Relaxed surfaces of CuInSiSe4 (I-4)

Miller indices refer to the conventional cell with roughly a = 5.9 Å, c = 10.4 Å. A slab's termination, or an adsorbate's site, needn't be the most stable one. Unless it was free, the lattice is the bulk crystal's, which may come from another functional.

A (100) slab with H added as an adsorbate (3 Cu, 1 H, 3 In, 12 Se and 3 Si atoms, net moment 1 μB), relaxed in r2SCAN+rVV10 with the first 12 atoms held:
22
Lattice="5.7826 0 0 0 10.3109 0 0 0 23.103" pbc="T T F"
Se 1.479 6.468 5.886
Se 4.731 9.088 5.88
Si 0.177 7.661 7.149
Cu 2.561 5.58 7.739
In 3.36 9.648 7.912
Se 4.4 6.693 8.613
Se 1.564 3.761 8.814
Se 4.363 1.509 8.934
Se 1.219 8.824 8.935
Cu 0 0.11 10.302
Si 2.891 2.62 10.302
In 0 5.269 10.302
Se 1.487 1.455 11.635
Se 4.5 8.933 11.7
Se 4.223 3.782 11.781
Se 1.51 6.702 11.835
Cu 3.322 5.67 12.878
Si 0.068 7.877 13.24
In 3.065 0.119 13.333
H 3.982 1.187 14.315
Se 4.521 6.599 14.553
Se 1.289 9.087 14.668

A (100) slab with H added as an adsorbate (3 Cu, 1 H, 3 In, 12 Se and 3 Si atoms, net moment 0.3 μB), relaxed in r2SCAN+rVV10 with the first 12 atoms held:
22
Lattice="5.7826 0 0 0 10.3109 0 0 0 23.103" pbc="T T F"
Se 1.479 6.468 5.886
Se 4.731 9.088 5.88
Si 0.177 7.661 7.149
Cu 2.561 5.58 7.739
In 3.36 9.648 7.912
Se 4.4 6.693 8.613
Se 1.564 3.761 8.814
Se 4.363 1.509 8.934
Se 1.219 8.824 8.935
Cu 0 0.11 10.302
Si 2.891 2.62 10.302
In 0 5.269 10.302
Se 1.411 1.643 11.688
Se 4.303 3.688 11.763
Se 4.677 8.888 11.857
In 2.106 9.411 12.194
Se 1.323 6.306 12.262
Cu 3.303 5.379 12.96
Si 5.767 7.731 13.503
Se 4.324 6.427 14.784
Se 1.35 8.928 14.786
H 3.271 7.505 14.916

A (100) slab with H added as an adsorbate (3 Cu, 1 H, 3 In, 12 Se and 3 Si atoms, net moment 1 μB), relaxed in r2SCAN+rVV10 with the first 12 atoms held:
22
Lattice="5.7826 0 0 0 10.3109 0 0 0 23.103" pbc="T T F"
Se 1.479 6.468 5.886
Se 4.731 9.088 5.88
Si 0.177 7.661 7.149
Cu 2.561 5.58 7.739
In 3.36 9.648 7.912
Se 4.4 6.693 8.613
Se 1.564 3.761 8.814
Se 4.363 1.509 8.934
Se 1.219 8.824 8.935
Cu 0 0.11 10.302
Si 2.891 2.62 10.302
In 0 5.269 10.302
Se 4.46 8.884 11.638
Se 1.389 1.528 11.662
Se 4.231 3.757 11.779
Se 1.332 6.82 11.948
In 2.276 9.618 12.673
H 1.632 4.193 12.893
Cu 2.748 5.217 13.021
Si 5.464 7.681 13.385
Se 4.164 6.379 14.542
Se 0.887 9.067 14.718

A (100) slab (3 Cu, 3 In, 12 Se and 3 Si atoms), relaxed in r2SCAN+rVV10 with the first 12 atoms held:
21
Lattice="5.7826 0 0 0 10.3109 0 0 0 23.103" pbc="T T F"
Se 1.479 6.468 5.886
Se 4.731 9.088 5.88
Si 0.177 7.661 7.149
Cu 2.561 5.58 7.739
In 3.36 9.648 7.912
Se 4.4 6.693 8.613
Se 1.564 3.761 8.814
Se 4.363 1.509 8.934
Se 1.219 8.824 8.935
Cu 0 0.11 10.302
Si 2.891 2.62 10.302
In 0 5.269 10.302
Se 1.416 1.512 11.669
Se 4.567 8.826 11.675
Se 4.219 3.762 11.788
Se 1.387 6.703 11.984
In 2.42 9.651 12.688
Cu 3.217 5.584 12.856
Si 5.607 7.658 13.456
Se 4.315 6.447 14.713
Se 1.055 9.08 14.724

A (100) slab (3 Cu, 3 In, 12 Se and 3 Si atoms), relaxed in HSE06+D4 with the first 12 atoms held:
21
Lattice="5.7826 0 0 0 10.3109 0 0 0 23.103" pbc="T T F"
Se 1.479 6.468 5.886
Se 4.731 9.088 5.88
Si 0.177 7.661 7.149
Cu 2.561 5.58 7.739
In 3.36 9.648 7.912
Se 4.4 6.693 8.613
Se 1.564 3.761 8.814
Se 4.363 1.509 8.934
Se 1.219 8.824 8.935
Cu 0 0.11 10.302
Si 2.891 2.62 10.302
In 0 5.269 10.302
Se 1.436 1.518 11.677
Se 4.547 8.805 11.65
Se 4.23 3.755 11.765
Se 1.357 6.717 11.949
In 2.441 9.667 12.672
Cu 3.196 5.581 12.842
Si 5.6 7.668 13.423
Se 4.305 6.489 14.693
Se 1.054 9.094 14.675

A (100) slab with H added as an adsorbate (3 Cu, 1 H, 3 In, 12 Se and 3 Si atoms, net moment 1 μB), relaxed in HSE06+D4 with the first 12 atoms held:
22
Lattice="5.7826 0 0 0 10.3109 0 0 0 23.103" pbc="T T F"
Se 1.479 6.468 5.886
Se 4.731 9.088 5.88
Si 0.177 7.661 7.149
Cu 2.561 5.58 7.739
In 3.36 9.648 7.912
Se 4.4 6.693 8.613
Se 1.564 3.761 8.814
Se 4.363 1.509 8.934
Se 1.219 8.824 8.935
Cu 0 0.11 10.302
Si 2.891 2.62 10.302
In 0 5.269 10.302
Se 1.494 1.475 11.648
Se 4.476 8.922 11.708
Se 4.24 3.77 11.771
Se 1.492 6.707 11.827
Cu 3.314 5.66 12.865
Si 0.085 7.912 13.204
In 3.062 0.144 13.308
H 3.994 1.159 14.326
Se 4.518 6.614 14.524
Se 1.312 9.076 14.652
